Relaxed surfaces of W3Si (Pm-3n)

Miller indices refer to the conventional cell with roughly a = 4.9 Å. A slab's termination, or an adsorbate's site, needn't be the most stable one. Unless it was free, the lattice is the bulk crystal's, which may come from another functional.

A (221) slab (28 Si and 84 W atoms), relaxed in r2SCAN:
112
Lattice="10.9877 0 0 -4.3951 13.1853 0 0 0 26.2057" pbc="T T F"
W 7.494 5.627 7.496
Si -1.211 6.838 7.584
W 5.489 12.207 7.609
W 7.436 0.641 8.029
W 5.313 7.175 8.02
W -0.5 4.237 8.239
W 5.214 4.303 8.219
W 3.113 11.014 8.191
Si 2.127 4.357 8.335
W -2.695 10.709 8.267
Si -0.105 11.022 8.316
W 9.645 1.474 8.715
W 7.539 8.014 8.725
W 7.697 3.577 8.94
W 1.017 6.94 8.982
Si 3.258 8.461 9.019
W 5.563 10.162 8.957
W 3.197 0.309 9.078
Si 5.407 1.838 9.078
W 0.97 2.165 9.503
W -1.169 8.741 9.483
W 1.68 12.361 9.75
W -3.779 12.474 9.663
W 3.876 5.767 9.75
W -1.621 5.756 9.863
Si 4.399 12.467 9.945
Si 6.599 5.842 9.952
W 3.224 2.902 10.245
W 1.06 9.505 10.236
W 1.097 5.053 10.622
W 7.633 1.71 10.662
Si 9.878 3.294 10.679
W 5.452 8.288 10.654
Si -3.303 9.93 10.676
W -1.094 11.618 10.656
W 5.459 3.638 11.079
W 3.285 10.23 11.054
W 2.786 7.306 11.437
Si 2.197 0.741 11.481
W 4.98 0.699 11.455
W 10.47 0.699 11.465
Si 0.004 7.323 11.469
W 8.249 7.316 11.489
W 7.68 4.368 11.891
W 5.498 10.982 11.865
W 1.085 3.132 12.278
Si 3.286 4.76 12.261
W 5.471 6.432 12.297
W -1.098 9.711 12.281
Si 1.107 11.351 12.256
W 3.279 13.018 12.293
W -1.11 5.136 12.703
W -3.298 11.736 12.678
W 3.835 2.194 13.103
Si 6.593 2.198 13.103
W 9.351 2.201 13.103
W 1.651 8.78 13.084
Si 4.395 8.79 13.103
W 7.139 8.801 13.122
W 1.1 5.844 13.527
W -1.087 12.445 13.503
W 1.112 1.263 13.928
W 5.511 4.563 13.913
Si 7.683 6.229 13.95
W -1.099 7.87 13.925
W 3.319 11.148 13.909
Si 5.504 12.82 13.944
W 5.505 0.027 14.314
W 3.293 6.599 14.341
Si 0.001 3.654 14.725
W 2.715 3.696 14.741
Si -2.202 10.257 14.737
W 0.541 10.265 14.717
W 8.205 3.696 14.751
W 6.004 10.274 14.769
W 7.726 0.757 15.127
W 5.505 7.35 15.151
Si 3.307 1.101 15.527
W 5.553 2.686 15.543
Si 1.105 7.651 15.53
W -1.103 5.962 15.55
W 3.338 9.292 15.551
W -3.295 12.527 15.584
W 9.962 1.493 15.961
W 7.73 8.075 15.97
Si 4.391 5.113 16.26
Si 2.191 11.738 16.253
W -0.576 11.824 16.343
W 1.581 5.106 16.542
W 7.11 5.219 16.456
W 4.915 11.813 16.456
W 1.228 2.23 16.703
W -1.028 8.839 16.723
Si 7.778 2.557 17.127
W -1 4.086 17.128
W 3.227 7.419 17.248
Si 5.532 9.119 17.187
W -3.215 10.641 17.224
W 5.488 0.818 17.266
W 3.54 2.921 17.491
W 1.252 9.567 17.48
Si 0.071 0.038 17.871
Si -2.092 6.558 17.89
W 0.498 6.871 17.939
W 7.971 0.092 17.987
W 2.697 0.159 17.967
W 5.677 6.567 18.014
W 5.749 3.754 18.177
W 3.477 10.405 18.186
W 3.301 5.373 18.597
Si -0.987 10.743 18.622
W 1.296 11.954 18.71
